Relaxed point defects in BaSr2MgSi2O8 (P-3m1)

Each is one defect in a periodic cell, named by the atoms that it adds and removes. Nearby atoms may have rearranged, and its site needn't be the most stable one. Unless it was free, the lattice is the bulk crystal's, which may come from another functional.

One O vacancy (Ba8Mg8O63Si16Sr16), relaxed in r2SCAN:
111
Lattice="5.495 9.5176 0 5.495 -9.5176 0 0 19.0351 -14.0392" pbc="T T T"
Ba 5.495 9.527 -14.028
Ba 2.756 14.271 -14.028
Ba 8.234 14.271 -14.028
O 5.495 15.861 -14.027
Ba 5.495 19.035 -14.03
O 2.746 20.622 -14.027
O 8.244 20.622 -14.027
O 5.495 25.38 -14.029
Si 5.495 15.862 -12.424
Si 2.747 20.621 -12.424
Si 8.243 20.621 -12.424
Si 5.495 25.38 -12.427
O 5.495 7.852 -11.771
O 4.051 10.348 -11.77
O 6.939 10.348 -11.77
O 2.745 12.61 -11.77
O 8.245 12.61 -11.77
O 1.305 15.109 -11.771
O 4.189 15.112 -11.77
O 6.801 15.112 -11.77
O 9.685 15.109 -11.771
O 5.495 17.371 -11.773
O 4.053 19.867 -11.773
O 6.936 19.867 -11.773
Sr 2.75 17.45 -11.663
Sr 8.24 17.45 -11.663
Sr 5.495 22.205 -11.663
Sr 5.495 12.69 -11.598
Mg 5.495 9.525 -10.521
Mg 2.754 14.273 -10.521
Mg 8.236 14.273 -10.521
Mg 5.495 19.035 -10.521
Sr 5.495 6.345 -9.406
Sr 2.781 11.123 -9.385
Sr 8.209 11.123 -9.385
Sr 5.495 15.824 -9.385
O 4.054 8.68 -9.283
O 6.936 8.68 -9.283
O 5.495 11.188 -9.27
O 1.301 13.447 -9.283
O 4.194 13.441 -9.27
O 6.796 13.441 -9.27
O 9.689 13.447 -9.283
O 2.742 15.943 -9.283
O 8.248 15.943 -9.283
O 4.053 18.203 -9.278
O 6.937 18.203 -9.278
O 5.495 20.7 -9.278
Si 5.495 3.171 -8.629
Si 2.746 7.932 -8.629
Si 8.244 7.932 -8.629
Si 5.495 12.69 -8.484
O 5.495 3.183 -7.026
Ba 2.798 4.788 -7.035
Ba 8.192 4.788 -7.035
O 5.495 6.345 -7.004
O 2.757 7.926 -7.026
O 8.233 7.926 -7.026
Ba 5.495 9.46 -7.035
O 2.749 11.105 -7.006
O 8.241 11.105 -7.006
O 5.495 15.861 -7.006
Ba 5.495 19.035 -7.027
Si 5.495 6.345 -5.4
Si 2.751 11.106 -5.406
Si 8.239 11.106 -5.406
Si 5.495 15.859 -5.406
O 2.734 3.098 -4.758
O 8.256 3.098 -4.758
O 1.302 5.578 -4.758
O 9.688 5.578 -4.758
O 4.063 10.36 -4.758
O 6.927 10.36 -4.758
O 5.495 -1.671 -4.747
O 4.048 0.836 -4.747
O 6.942 0.836 -4.747
O 4.191 5.592 -4.747
O 6.799 5.592 -4.747
O 5.495 7.851 -4.747
Sr 5.495 3.17 -4.642
Sr 2.745 7.933 -4.642
Sr 8.245 7.933 -4.642
Sr 5.495 12.69 -4.646
Mg 5.495 0 -3.504
Mg 2.747 4.759 -3.506
Mg 8.243 4.759 -3.506
Mg 5.495 9.518 -3.506
Sr 5.495 -3.172 -2.364
Sr 2.748 1.586 -2.364
Sr 8.242 1.586 -2.364
Sr 5.495 6.345 -2.363
O 4.052 -0.833 -2.265
O 6.938 -0.833 -2.265
O 5.495 1.666 -2.265
O 1.302 3.924 -2.269
O 4.19 3.924 -2.266
O 6.8 3.924 -2.266
O 9.688 3.924 -2.269
O 2.745 6.425 -2.266
O 8.245 6.425 -2.266
O 4.051 8.686 -2.266
O 6.939 8.686 -2.266
O 5.495 11.187 -2.269
Si 5.495 -6.345 -1.601
Si 2.748 -1.586 -1.608
Si 8.242 -1.586 -1.608
Si 5.495 3.172 -1.608
O 5.495 -6.345 0
O 2.747 -1.586 -0.007
O 8.242 -1.586 -0.007
O 5.495 3.173 -0.007
